Relaxed surfaces of BaGeSn (P-3m1)

Miller indices refer to the conventional cell with roughly a = 4.5 Å, c = 11.0 Å. A slab's termination, or an adsorbate's site, needn't be the most stable one. Unless it was free, the lattice is the bulk crystal's, which may come from another functional.

A (01-12) slab (10 Ba, 10 Ge and 10 Sn atoms), relaxed in r2SCAN:
30
Lattice="4.4689 0 0 0 13.5103 0 0 0 29.0819" pbc="T T F"
Sn 2.234 7.113 7.702
Ge 0 0.023 8.025
Ba 0 4.209 8.158
Ba 2.234 11.039 8.2
Sn 2.234 1.527 8.407
Ge 0 8.408 8.546
Sn 0 9.388 11.13
Ge 2.234 2.423 11.173
Ba 2.234 6.654 11.301
Ba 0 13.454 11.379
Ge 2.234 10.973 11.568
Sn 0 3.984 11.659
Sn 2.234 11.654 14.283
Ge 0 4.683 14.375
Ba 2.234 2.217 14.541
Ba 0 8.972 14.541
Ge 0 13.262 14.707
Sn 2.234 6.291 14.799
Sn 0 0.45 17.423
Ge 2.234 6.972 17.514
Ba 0 4.491 17.703
Ba 2.234 11.291 17.781
Ge 2.234 2.012 17.909
Sn 0 8.557 17.952
Ge 0 9.537 20.536
Sn 2.234 2.907 20.674
Ba 0 0.225 20.924
Ba 2.234 6.906 20.882
Ge 0 4.412 21.057
Sn 2.234 10.832 21.38

A (10-12) slab (10 Ba, 10 Ge and 10 Sn atoms), relaxed in r2SCAN:
30
Lattice="4.4689 0 0 0 13.5103 0 0 0 30.2995" pbc="T T F"
Sn 0 8.391 8.092
Ge 2.234 1.878 8.277
Ba 0 4.774 8.752
Ba 2.234 11.469 8.792
Sn 0 1.059 9.519
Ge 2.234 8.049 9.656
Ge 0 12.329 11.092
Sn 2.234 5.813 11.24
Ba 0 9.075 11.942
Ba 2.234 2.398 11.98
Sn 2.234 12.418 12.736
Ge 0 5.83 12.883
Ge 2.234 10.057 14.224
Sn 0 3.51 14.421
Ba 0 0.103 15.15
Ba 2.234 6.858 15.15
Sn 0 10.206 15.878
Ge 2.234 3.66 16.075
Ge 0 7.887 17.417
Sn 2.234 1.299 17.564
Ba 2.234 11.319 18.319
Ba 0 4.642 18.357
Sn 2.234 7.904 19.06
Ge 0 1.387 19.207
Ge 2.234 5.667 20.643
Sn 0 12.658 20.781
Ba 2.234 2.248 21.507
Ba 0 8.942 21.548
Ge 2.234 11.839 22.022
Sn 0 5.326 22.207

A (01-13) slab (20 Ba, 20 Ge and 20 Sn atoms), relaxed in r2SCAN:
60
Lattice="8.9378 0 0 -2.2345 16.0444 0 0 0 29.1553" pbc="T T F"
Ba 0 2.983 8.094
Ge 2.235 15.26 8.723
Ge 6.703 15.444 8.731
Sn 2.356 0.843 8.778
Sn 6.582 0.843 8.779
Ba -0.02 13.002 9.325
Ba 4.49 13.001 9.325
Sn 4.467 9.161 9.543
Sn 0.002 9.14 9.559
Ge 2.232 10.586 10.144
Ge 6.706 10.565 10.16
Ba 2.254 6.566 10.56
Ba 6.684 6.567 10.563
Ge 2.239 2.342 11.222
Ge 6.699 2.343 11.221
Sn 4.469 3.972 11.198
Sn 0 3.983 11.344
Ba 2.236 15.983 11.998
Ba 6.702 16.004 12.011
Sn 2.23 11.978 12.557
Sn 6.709 11.976 12.565
Ge -0.003 13.622 12.637
Ge 4.472 13.615 12.637
Ba 4.468 9.375 13.145
Ba 0.001 9.356 13.158
Ge 4.469 5.144 13.815
Ge 0 5.175 13.864
Sn 2.251 6.806 14.008
Sn 6.687 6.808 14.01
Ba 2.234 2.801 14.578
Ba 6.703 2.801 14.578
Sn -0.017 14.84 15.147
Sn 4.486 14.837 15.145
Ge 4.469 0.427 15.292
Ge 0 0.457 15.34
Ba 2.233 12.29 15.998
Ba 6.705 12.271 16.01
Ge 2.237 8.024 16.518
Ge 6.7 8.031 16.518
Sn 0.005 9.667 16.598
Sn 4.464 9.67 16.59
Ba 4.47 5.642 17.145
Ba -0.001 5.663 17.157
Sn 4.469 1.618 17.812
Ge 2.23 3.259 17.933
Ge 6.708 3.258 17.934
Sn 0 1.629 17.958
Ba -0.02 15.079 18.595
Ba 4.488 15.078 18.592
Ge 0.002 11.059 19.012
Ge 4.466 11.081 18.995
Sn 2.232 12.506 19.596
Sn 6.705 12.485 19.612
Ba 2.255 8.644 19.83
Ba 6.683 8.644 19.83
Sn 2.112 4.758 20.377
Sn 6.825 4.758 20.377
Ge 4.469 6.202 20.424
Ge 0 6.386 20.432
Ba 4.469 2.618 21.061

A (0001) slab (4 Ba, 4 Ge and 4 Sn atoms), relaxed in r2SCAN:
12
Lattice="4.4689 0 0 0 7.7404 0 0 0 26.8732" pbc="T T F"
Ba 0 7.71 8.363
Sn 0 2.73 10.088
Sn 2.234 6.336 10.349
Ge 2.234 1.32 11.213
Ge 0 5.13 11.408
Ba 0 0.08 13.352
Ba 2.234 3.79 13.521
Ge 2.234 6.481 15.465
Ge 0 2.55 15.66
Sn 0 5.275 16.525
Sn 2.234 1.14 16.785
Ba 2.234 3.901 18.511
